Relaxed surfaces of Cu2HgSnTe4 (I-42m)

Miller indices refer to the conventional cell with roughly a = 6.3 Å, c = 12.6 Å. A slab's termination, or an adsorbate's site, needn't be the most stable one. Unless it was free, the lattice is the bulk crystal's, which may come from another functional.

A (001) slab with N added as an adsorbate (4 Cu, 2 Hg, 1 N, 2 Sn and 8 Te atoms), relaxed in RPBE with the first 11 atoms held:
17
Lattice="6.4177 0 0 0 6.4177 0 0 0 26.9311" pbc="T T F"
Cu 0 3.209 7.122
Te 1.793 1.541 7.252
Te 4.624 4.876 7.252
Hg 0 0 8.988
Sn 3.209 3.209 9.094
Te 4.812 1.616 10.86
Te 1.605 4.801 10.86
Cu 3.209 0 12.203
Cu 0 3.209 12.229
Te 1.604 1.592 13.571
Te 4.814 4.825 13.571
N 1.206 0.724 15.35
Hg 3.164 3.38 15.494
Sn 5.945 6.066 15.885
Cu 2.451 0.125 16.718
Te 4.427 1.467 17.431
Te 1.22 4.411 17.454

A (001) slab with N added as an adsorbate (4 Cu, 2 Hg, 1 N, 2 Sn and 8 Te atoms), relaxed in RPBE with the first 11 atoms held:
17
Lattice="6.4177 0 0 0 6.4177 0 0 0 26.9311" pbc="T T F"
Cu 0 3.209 7.122
Te 1.793 1.541 7.252
Te 4.624 4.876 7.252
Hg 0 0 8.988
Sn 3.209 3.209 9.094
Te 4.812 1.616 10.86
Te 1.605 4.801 10.86
Cu 3.209 0 12.203
Cu 0 3.209 12.229
Te 1.604 1.592 13.571
Te 4.814 4.825 13.571
Sn 6.371 0.003 15.361
Hg 3.146 3.067 15.446
Te 5.002 1.571 17.281
N 2.853 4.227 17.358
Cu 3.717 5.88 17.386
Te 1.09 5.152 17.692

A (001) slab (4 Cu, 2 Hg, 2 Sn and 8 Te atoms), relaxed in RPBE with the first 11 atoms held:
16
Lattice="6.4177 0 0 0 6.4177 0 0 0 26.9311" pbc="T T F"
Cu 0 3.209 7.122
Te 1.793 1.541 7.252
Te 4.624 4.876 7.252
Hg 0 0 8.988
Sn 3.209 3.209 9.094
Te 4.812 1.616 10.86
Te 1.605 4.801 10.86
Cu 3.209 0 12.203
Cu 0 3.209 12.229
Te 1.604 1.592 13.571
Te 4.814 4.825 13.571
Sn 0.003 6.414 15.339
Hg 3.211 3.219 15.441
Te 4.988 1.655 17.178
Te 1.404 4.738 17.182
Cu 3.205 6.394 17.324

A (215) slab (12 Cu, 6 Hg, 6 Sn and 24 Te atoms), relaxed in r2SCAN+rVV10 with the first 19 atoms held:
48
Lattice="11.5982 0 0 -3.2584 11.1311 0 0 0 25.3894" pbc="T T F"
Sn 1.59 2.284 10.825
Te 8.35 6.754 10.752
Te 10.607 3.358 10.88
Cu 0.795 9.832 11.285
Hg 3.258 6.249 11.746
Te -1.565 10.756 11.682
Te 0.645 7.329 11.827
Cu 5.722 2.665 12.207
Te 3.346 3.551 12.594
Te 5.603 0.155 12.722
Sn 4.926 10.213 12.667
Cu 7.39 6.629 13.128
Te 5.029 7.553 13.524
Hg 9.853 3.046 13.588
Te 7.24 4.126 13.67
Cu -2.541 10.593 14.049
Te 9.94 0.349 14.437
Sn -0.078 7.01 14.509
Te 8.939 8.083 14.565
Te -0.087 5.817 7.737
Te 2.17 2.475 8.108
Cu 2.21 4.987 8.316
Sn 6.916 5.585 8.477
Sn -0.877 8.369 8.465
Hg 4.656 1.447 8.754
Te 1.633 9.812 8.801
Te 4.161 6.373 9.054
Cu 3.889 8.826 9.16
Te 6.658 3 9.824
Te 5.596 10.508 9.841
Cu 8.852 1.854 10
Cu -0.862 5.959 10.187
Hg 8.106 9.441 10.176
Cu 2.501 3.253 15.018
Te 0.164 4.347 15.225
Hg 2.214 10.684 15.467
Te 1.828 0.937 15.854
Cu 4.094 7.34 15.951
Sn 6.485 3.699 16.349
Te 1.644 8.139 16.372
Te 3.95 4.806 16.508
Cu 9.146 0.157 16.854
Hg 7.589 7.367 16.989
Cu 10.258 3.601 17.087
Te 6.781 1.102 17.343
Te 5.421 8.851 17.574
Te -0.347 1.388 17.688
Te 8.353 4.888 18.051
